Relaxed crystal structures

Sc2MgC (R-3m), relaxed in r2SCAN:
{"group": "R-3m", "cell": {"a": 3.317, "c": 24.305}, "sites": [["Sc", "6c", 0, 0, 0.217], ["Mg", "3a", 0, 0, 0], ["C", "3b", 0, 0, 0.5]]}

Sc2MgO (R-3m), relaxed in PBEsol:
{"group": "R-3m", "cell": {"a": 3.206, "c": 22.721}, "sites": [["Sc", "6c", 0, 0, 0.2189], ["Mg", "3a", 0, 0, 0], ["O", "3b", 0, 0, 0.5]]}

Rh4Be3Si (I4/mmm), relaxed in r2SCAN:
{"group": "I4/mmm", "cell": {"a": 3.968, "c": 11.192}, "sites": [["Rh", "8g", 0, 0.5, 0.126], ["Be", "2a", 0, 0, 0], ["Be", "4e", 0, 0, 0.2444], ["Si", "2b", 0, 0, 0.5]]}

Ti3Nb2C4 (C2/m), relaxed in r2SCAN:
{"group": "C2/m", "cell": {"a": 10.224, "b": 3.111, "c": 7.549, "beta": 119.14}, "sites": [["Ti", "2a", 0, 0, 0], ["Ti", "4i", 0.2068, 0, 0.8134], ["Nb", "4i", 0.3963, 0, 0.6116], ["C", "4i", 0.2, 0, 0.2977], ["C", "4i", 0.398, 0, 0.1004]]}

Hg8Bi (P-1), relaxed in r2SCAN:
{"group": "P-1", "cell": {"a": 5.421, "b": 7.173, "c": 7.299, "alpha": 117.82, "beta": 89.75, "gamma": 91.88}, "sites": [["Hg", "2i", 0.0008, 0.3334, 0.6643], ["Hg", "2i", 0.3398, 0.0007, 0.6615], ["Hg", "2i", 0.3371, 0.66, 0.0009], ["Hg", "2i", 0.3416, 0.3386, 0.3371], ["Bi", "1a", 0, 0, 0]]}

Hg8Bi (I4/mmm), relaxed in r2SCAN:
{"group": "I4/mmm", "cell": {"a": 11.56, "c": 3.576}, "sites": [["Bi", "2a", 0, 0, 0], ["Hg", "8h", 0.3285, 0.3285, 0], ["Hg", "8i", 0.3343, 0, 0]]}

Hg (Pm-3m), relaxed in r2SCAN:
{"group": "Pm-3m", "cell": {"a": 3.007}, "sites": [["Hg", "1a", 0, 0, 0]]}
